Relaxed surfaces of Ga2O3 (C2/m)

Miller indices refer to the conventional cell with roughly a = 12.2 Å, b = 3.0 Å, c = 5.8 Å, beta = 103.8°. A slab's termination, or an adsorbate's site, needn't be the most stable one. Unless it was free, the lattice is the bulk crystal's, which may come from another functional.

A (100) slab (12 Ga and 18 O atoms), relaxed in r2SCAN:
30
Lattice="3.0391 0 0 0 5.8083 0 0 0 29.9673" pbc="T T F"
O 0 0.187 7.003
O 0 2.694 7.023
Ga 1.52 1.437 7.272
Ga 0 4.349 7.88
O 1.52 4.362 8.942
O 1.52 1.414 9.166
Ga 0 1.448 10.184
Ga 1.52 4.268 10.895
O 0 3.069 11.019
O 0 5.644 11.1
O 1.52 4.471 12.928
O 1.52 1.263 13.014
Ga 0 0.042 13.11
Ga 1.52 2.875 13.891
O 0 2.913 14.927
O 0 5.738 15.041
Ga 1.52 5.776 16.076
Ga 0 2.801 16.857
O 1.52 1.58 16.953
O 1.52 4.18 17.04
O 0 3.007 18.867
O 0 5.583 18.949
Ga 1.52 4.383 19.072
Ga 0 1.395 19.783
O 1.52 1.429 20.802
O 1.52 4.289 21.025
Ga 0 4.302 22.087
Ga 1.52 1.405 22.695
O 0 0.149 22.944
O 0 2.656 22.964
